Relaxed structures: Fm-3m Cu(111) on R-3m CuCrO2(1-102)

10 cells of Cu(111) on 3 of CuCrO2(1-102), with [2-31] along [02-21]; the film is strained by +0.0% and −3.8% in the plane and +1.3% along its normal. The learned potential PET-MAD placed the film on the substrate, for up to three pairs of terminations. DFT then relaxed up to 6 Å on each side of the interface, with the rest of the substrate held and the rest of the film rigid, and the same atoms of each slab alone.

The interface (Cr24Cu84O48), relaxed in r2SCAN+rVV10:
156
Lattice="2.9692 5.962 0 -5.9385 5.962 0 0 0 44.8" pbc="T T F"
O -2.967 3.904 7.241
O 0.002 3.904 7.241
O -2.967 9.866 7.241
Cr -1.483 2.896 7.83
Cu -2.968 5.671 7.811
Cu 0.001 5.671 7.811
Cr -4.452 8.858 7.83
Cr -1.483 8.858 7.83
Cu -2.968 11.633 7.811
O -0.001 1.534 8.205
O -2.971 7.496 8.205
O -0.001 7.496 8.205
O -1.484 3.154 9.746
O 1.485 3.154 9.746
O -1.484 9.116 9.746
Cr -0.001 1.928 10.188
Cu -4.453 4.929 10.24
Cu -1.483 4.929 10.24
Cu 1.486 4.929 10.24
Cr -2.97 7.89 10.188
Cr -0.001 7.89 10.188
O -4.455 6.702 10.721
O -1.486 6.702 10.721
O 1.484 6.702 10.721
O 0 2.414 12.132
O -2.969 8.376 12.132
O 0 8.376 12.132
Cu -2.969 4.18 12.646
Cu 0 4.18 12.646
Cr -4.454 7.161 12.646
Cr -1.485 7.161 12.646
Cr 1.485 7.161 12.646
Cu -2.969 10.142 12.646
O -2.969 5.946 13.161
O 0 5.946 13.161
O -2.969 11.908 13.161
O -1.485 1.718 14.563
O -4.454 7.679 14.563
O -1.485 7.679 14.563
Cr 0 0.502 15.078
Cu -1.485 3.483 15.078
Cu 1.485 3.483 15.078
Cr -2.969 6.465 15.078
Cr 0 6.465 15.078
Cu -1.485 9.445 15.078
O -4.454 5.25 15.593
O -1.485 5.25 15.593
O 1.485 5.25 15.593
O 0 1.021 16.995
O -2.969 6.983 16.995
O 0 6.983 16.995
Cu 0 2.787 17.51
Cr -4.454 5.768 17.51
Cr -1.485 5.768 17.51
Cr 1.485 5.768 17.51
Cu -2.969 8.749 17.51
Cu 0 8.749 17.51
O -2.969 4.553 18.025
O 0 4.553 18.025
O -2.969 10.515 18.025
O -4.454 6.286 19.427
O -1.485 6.286 19.427
O 1.485 6.286 19.427
Cu -1.485 2.09 19.942
Cr -2.969 5.071 19.942
Cr 0 5.071 19.942
Cu -4.454 8.052 19.942
Cu -1.485 8.052 19.942
Cr -2.969 11.033 19.942
O -1.485 3.856 20.445
O 1.485 3.857 20.447
O -1.483 9.818 20.447
O -2.968 5.562 21.863
O 0 5.566 21.863
O -2.964 11.528 21.863
Cu -2.966 7.332 22.348
Cu 0.006 1.371 22.354
Cr -1.485 4.344 22.367
Cr 1.488 4.353 22.368
Cu -0.004 7.332 22.36
Cr -1.48 10.305 22.373
O -2.963 3.129 22.879
O 0.003 3.136 22.859
O -2.968 9.096 22.857
O -4.45 4.812 24.293
O -1.489 4.816 24.285
O 1.496 4.84 24.285
Cr -2.966 3.594 24.827
Cr 0.014 3.611 24.783
Cu -4.497 6.565 24.826
Cu -1.487 6.565 24.808
Cr -2.97 9.551 24.793
Cu 1.517 6.58 24.906
O -1.501 8.341 25.206
O -4.454 8.356 25.161
O -1.453 2.421 25.279
Cu -0.13 0.623 27.23
Cu -0.802 3.054 27.243
Cu 1.03 4.845 27.184
Cu -1.335 5.441 27.184
Cu -3.688 6.026 27.219
Cu -1.887 7.869 27.17
Cu -4.323 8.436 27.164
Cu 0.459 7.202 27.275
Cu -2.528 10.237 27.34
Cu -3.13 3.708 27.427
Cu -3.263 7.412 29.244
Cu 0.296 2.021 29.27
Cu -0.308 4.404 29.278
Cu -5.033 5.613 29.349
Cu 1.492 6.19 29.313
Cu -0.898 6.804 29.289
Cu -3.883 9.762 29.316
Cu -2.08 2.607 29.36
Cu -2.662 5.039 29.37
Cu -1.502 9.167 29.383
Cu -1.029 1.565 31.394
Cu 0.73 3.357 31.381
Cu -1.633 3.958 31.398
Cu -4.01 4.553 31.412
Cu 2.519 5.142 31.387
Cu 0.144 5.741 31.367
Cu -2.226 6.357 31.392
Cu -4.595 6.947 31.381
Cu -0.445 8.121 31.414
Cu -2.837 8.72 31.404
Cu -0.033 0.529 33.474
Cu -0.626 2.914 33.474
Cu -3.002 3.51 33.474
Cu 1.155 4.703 33.474
Cu -1.22 5.299 33.474
Cu -3.596 5.895 33.474
Cu 0.561 7.088 33.474
Cu -1.814 7.684 33.474
Cu -4.19 8.28 33.474
Cu -2.408 10.069 33.474
Cu 0.375 1.894 35.527
Cu -2 2.49 35.527
Cu -0.219 4.279 35.527
Cu -2.594 4.875 35.527
Cu -4.969 5.471 35.527
Cu 1.563 6.067 35.527
Cu -0.812 6.664 35.527
Cu -3.188 7.26 35.527
Cu -1.406 9.048 35.527
Cu -3.782 9.645 35.527
Cu -0.992 1.475 37.581
Cu 0.789 3.264 37.581
Cu -1.586 3.86 37.581
Cu -3.962 4.456 37.581
Cu 0.195 5.649 37.581
Cu -2.18 6.245 37.581
Cu -4.555 6.841 37.581
Cu -0.398 8.034 37.581
Cu -2.774 8.63 37.581
Cu -3.368 11.015 37.581

The strained slab of Fm-3m Cu(111) alone (Cu60), relaxed in r2SCAN+rVV10:
60
Lattice="2.9692 5.962 0 -5.9385 5.962 0 0 0 24" pbc="T T F"
Cu -0.132 0.676 6.809
Cu -0.725 3.061 6.809
Cu -3.101 3.657 6.809
Cu 1.056 4.85 6.809
Cu -1.319 5.446 6.809
Cu -3.695 6.042 6.809
Cu 0.462 7.235 6.809
Cu -1.913 7.831 6.809
Cu -4.289 8.427 6.809
Cu -2.507 10.216 6.809
Cu 0.304 2.027 8.879
Cu -2.071 2.624 8.879
Cu -0.29 4.412 8.879
Cu -2.665 5.008 8.879
Cu -5.04 5.604 8.879
Cu 1.492 6.201 8.879
Cu -0.883 6.797 8.879
Cu -3.259 7.393 8.879
Cu -1.477 9.182 8.88
Cu -3.853 9.778 8.879
Cu -1.037 1.584 10.949
Cu 0.745 3.373 10.949
Cu -1.63 3.969 10.949
Cu -4.006 4.565 10.949
Cu 2.526 5.161 10.949
Cu 0.151 5.758 10.949
Cu -2.224 6.354 10.949
Cu -4.6 6.95 10.949
Cu -0.443 8.143 10.949
Cu -2.818 8.739 10.949
Cu -0.026 0.549 13.028
Cu -0.62 2.934 13.028
Cu -2.995 3.53 13.028
Cu 1.162 4.723 13.028
Cu -1.214 5.319 13.028
Cu -3.589 5.915 13.028
Cu 0.568 7.108 13.028
Cu -1.808 7.704 13.028
Cu -4.183 8.3 13.028
Cu -2.402 10.089 13.028
Cu 0.382 1.914 15.081
Cu -1.994 2.51 15.081
Cu -0.212 4.299 15.081
Cu -2.587 4.895 15.081
Cu -4.963 5.491 15.081
Cu 1.57 6.088 15.081
Cu -0.806 6.684 15.081
Cu -3.181 7.28 15.081
Cu -1.4 9.069 15.081
Cu -3.775 9.665 15.081
Cu -0.986 1.496 17.135
Cu 0.796 3.284 17.135
Cu -1.58 3.88 17.135
Cu -3.955 4.477 17.135
Cu 0.202 5.669 17.135
Cu -2.173 6.265 17.135
Cu -4.549 6.861 17.135
Cu -0.392 8.054 17.135
Cu -2.767 8.65 17.135
Cu -3.361 11.035 17.135
